Relaxed structures: P63/mmc Mg(0001) on Fm-3m Cu(111)

12 cells of Mg(0001) on 19 of Cu(111), with [01-10] along [2-53]; the film is strained by +1.1% and +1.1% in the plane and −0.4% along its normal. The learned potential PET-MAD placed the film on the substrate, for up to three pairs of terminations. DFT then relaxed up to 6 Å on each side of the interface, with the rest of the substrate held and the rest of the film rigid, and the same atoms of each slab alone.

The interface (Cu114Mg60), relaxed in r2SCAN+rVV10:
174
Lattice="-1.262 -10.929 0 8.8338 -6.5574 0 0 0 35.84" pbc="T T F"
Cu 5.048 -14.577 6.56
Cu 7.572 -14.577 6.56
Cu 1.262 -12.391 6.56
Cu 3.787 -12.391 6.56
Cu 6.31 -12.391 6.56
Cu 0.001 -10.205 6.56
Cu 2.525 -10.205 6.56
Cu 5.048 -10.205 6.56
Cu 7.572 -10.205 6.56
Cu 1.263 -8.019 6.56
Cu 3.787 -8.019 6.56
Cu 6.31 -8.019 6.56
Cu 0.001 -5.834 6.56
Cu 2.525 -5.834 6.56
Cu 5.048 -5.834 6.56
Cu 7.572 -5.834 6.56
Cu 1.263 -3.648 6.56
Cu 3.787 -3.648 6.56
Cu 0.001 -1.462 6.56
Cu 7.572 -16.034 8.588
Cu 3.786 -13.849 8.588
Cu 6.31 -13.849 8.588
Cu 0 -11.663 8.588
Cu 2.524 -11.663 8.588
Cu 5.048 -11.663 8.588
Cu 7.572 -11.663 8.588
Cu 1.262 -9.477 8.588
Cu 3.786 -9.477 8.588
Cu 6.31 -9.477 8.588
Cu 0 -7.291 8.588
Cu 2.524 -7.291 8.588
Cu 5.048 -7.291 8.588
Cu 7.572 -7.291 8.588
Cu 1.262 -5.106 8.588
Cu 3.786 -5.106 8.588
Cu 6.31 -5.106 8.588
Cu 0 -2.92 8.588
Cu 2.524 -2.92 8.588
Cu 6.315 -15.298 10.62
Cu 2.529 -13.113 10.62
Cu 5.053 -13.113 10.62
Cu 7.577 -13.113 10.62
Cu -1.257 -10.927 10.62
Cu 1.267 -10.927 10.62
Cu 3.791 -10.927 10.62
Cu 6.315 -10.927 10.62
Cu 0.005 -8.741 10.62
Cu 2.529 -8.741 10.62
Cu 5.053 -8.741 10.62
Cu 7.577 -8.741 10.62
Cu 1.267 -6.555 10.62
Cu 3.791 -6.555 10.62
Cu 6.315 -6.555 10.62
Cu 0.005 -4.369 10.62
Cu 2.529 -4.369 10.62
Cu 5.053 -4.369 10.62
Cu 1.267 -2.184 10.62
Cu 7.567 -14.584 12.633
Cu 6.296 -12.398 12.634
Cu 7.576 -10.178 12.649
Cu 1.298 -8.028 12.633
Cu 0.009 -5.822 12.609
Cu 2.544 -5.83 12.647
Cu 1.266 -3.612 12.645
Cu 5.023 -14.589 12.671
Cu 1.268 -12.373 12.689
Cu 3.779 -12.397 12.683
Cu 0.015 -10.196 12.674
Cu 2.552 -10.211 12.683
Cu 5.064 -10.209 12.683
Cu 3.821 -8.029 12.684
Cu 6.321 -8.008 12.71
Cu 5.049 -5.837 12.705
Cu 7.566 -5.829 12.698
Cu 3.777 -3.642 12.684
Cu 0.005 -1.427 12.687
Cu 6.287 -13.88 14.648
Cu 7.548 -11.661 14.593
Cu 0.027 -7.299 14.575
Cu 1.259 -5.064 14.604
Cu 7.595 -16.035 14.709
Cu 5.03 -11.691 14.718
Cu 1.305 -9.475 14.707
Cu 6.302 -9.482 14.747
Cu 2.561 -7.28 14.671
Cu 3.773 -5.08 14.744
Cu -0.015 -2.879 14.689
Cu 2.506 -2.883 14.739
Cu 3.759 -13.85 14.758
Cu 2.526 -11.661 14.783
Cu 0.017 -11.637 14.763
Cu 3.804 -9.488 14.762
Cu 5.056 -7.281 14.802
Cu 7.576 -7.28 14.796
Cu 6.307 -5.109 14.779
Cu 7.615 -13.15 16.534
Cu 1.234 -6.488 16.564
Cu -0.079 -4.412 16.593
Cu 6.315 -11.049 16.726
Cu 0.08 -8.66 16.681
Cu 6.419 -15.306 16.775
Cu 5.112 -13.211 16.779
Cu -1.222 -10.904 16.834
Cu 7.516 -8.823 16.83
Cu 2.546 -8.64 16.777
Cu 3.728 -6.47 16.826
Cu 5.046 -4.374 16.839
Cu 2.4 -4.34 16.752
Cu 1.164 -2.189 16.812
Cu 2.48 -13.14 16.884
Cu 3.825 -10.973 16.86
Cu 1.289 -10.856 16.868
Cu 5.03 -8.758 16.858
Cu 6.33 -6.553 16.913
Mg 7.172 -13.026 18.965
Mg 5.972 -10.074 19.037
Mg 2.827 -9.81 19.044
Mg -0.365 -9.468 19.02
Mg 1.621 -6.921 18.977
Mg 3.515 -4.312 19.04
Mg 0.368 -3.886 18.987
Mg 5.31 -15.61 19.054
Mg 4.054 -12.659 19.05
Mg 0.963 -12.324 19.054
Mg 7.881 -7.565 19.061
Mg 4.753 -7.239 19.069
Mg -0.13 -7.589 21.541
Mg 6.812 -16.695 21.601
Mg 5.553 -13.781 21.578
Mg 2.399 -13.427 21.599
Mg 7.456 -11.234 21.552
Mg 4.297 -10.87 21.595
Mg 1.133 -10.506 21.593
Mg 6.191 -8.321 21.611
Mg 3.028 -7.962 21.587
Mg 4.92 -5.41 21.607
Mg 1.769 -5.051 21.558
Mg 0.51 -2.13 21.593
Mg 5.35 -15.607 24.139
Mg 7.243 -13.057 24.139
Mg 4.088 -12.693 24.139
Mg 0.933 -12.328 24.139
Mg 5.981 -10.142 24.139
Mg 2.826 -9.778 24.139
Mg -0.329 -9.414 24.139
Mg 7.874 -7.592 24.139
Mg 4.719 -7.228 24.139
Mg 1.564 -6.864 24.139
Mg 3.457 -4.314 24.139
Mg 0.302 -3.949 24.139
Mg 6.822 -16.702 26.723
Mg 5.56 -13.788 26.723
Mg 2.406 -13.424 26.723
Mg 7.453 -11.238 26.723
Mg 4.299 -10.874 26.723
Mg 1.143 -10.509 26.723
Mg 6.191 -8.323 26.723
Mg 3.037 -7.959 26.723
Mg -0.118 -7.595 26.723
Mg 4.93 -5.409 26.723
Mg 1.775 -5.045 26.723
Mg 0.513 -2.13 26.723
Mg 5.349 -15.607 29.325
Mg 7.242 -13.057 29.325
Mg 4.087 -12.693 29.325
Mg 0.933 -12.329 29.325
Mg 5.98 -10.143 29.325
Mg 2.825 -9.779 29.325
Mg -0.329 -9.414 29.325
Mg 7.873 -7.593 29.325
Mg 4.718 -7.228 29.325
Mg 1.563 -6.864 29.325
Mg 3.456 -4.314 29.325
Mg 0.302 -3.95 29.325

The strained slab of P63/mmc Mg(0001) alone (Mg60), relaxed in r2SCAN+rVV10:
60
Lattice="-1.262 -10.929 0 8.8338 -6.5574 0 0 0 24" pbc="T T F"
Mg 5.346 -15.599 6.821
Mg 7.242 -13.05 6.815
Mg 4.087 -12.685 6.819
Mg 0.931 -12.325 6.819
Mg 5.98 -10.135 6.818
Mg 2.822 -9.771 6.821
Mg -0.333 -9.408 6.817
Mg 7.873 -7.586 6.82
Mg 4.717 -7.223 6.821
Mg 1.56 -6.858 6.815
Mg 3.456 -4.311 6.815
Mg 0.301 -3.946 6.815
Mg 6.82 -16.695 9.419
Mg 5.56 -13.779 9.42
Mg 2.403 -13.417 9.418
Mg 7.453 -11.231 9.418
Mg 4.296 -10.867 9.42
Mg 1.139 -10.502 9.419
Mg 6.189 -8.317 9.421
Mg 3.034 -7.952 9.42
Mg -0.12 -7.588 9.417
Mg 4.928 -5.401 9.422
Mg 1.773 -5.039 9.418
Mg 0.51 -2.125 9.421
Mg 5.349 -15.603 11.999
Mg 7.242 -13.053 11.999
Mg 4.087 -12.688 11.999
Mg 0.932 -12.324 11.999
Mg 5.98 -10.138 11.999
Mg 2.825 -9.774 11.999
Mg -0.33 -9.41 11.999
Mg 7.873 -7.588 11.999
Mg 4.718 -7.224 11.999
Mg 1.563 -6.859 11.999
Mg 3.456 -4.309 11.999
Mg 0.301 -3.945 11.999
Mg 6.822 -16.698 14.583
Mg 5.56 -13.784 14.583
Mg 2.405 -13.419 14.583
Mg 7.453 -11.234 14.583
Mg 4.298 -10.869 14.583
Mg 1.143 -10.505 14.583
Mg 6.191 -8.319 14.583
Mg 3.036 -7.955 14.583
Mg -0.119 -7.591 14.583
Mg 4.929 -5.405 14.583
Mg 1.774 -5.041 14.583
Mg 0.512 -2.126 14.583
Mg 5.349 -15.603 17.185
Mg 7.242 -13.053 17.185
Mg 4.087 -12.689 17.185
Mg 0.932 -12.324 17.185
Mg 5.979 -10.139 17.185
Mg 2.825 -9.774 17.185
Mg -0.33 -9.41 17.185
Mg 7.873 -7.588 17.185
Mg 4.718 -7.224 17.185
Mg 1.563 -6.86 17.185
Mg 3.456 -4.31 17.185
Mg 0.301 -3.946 17.185
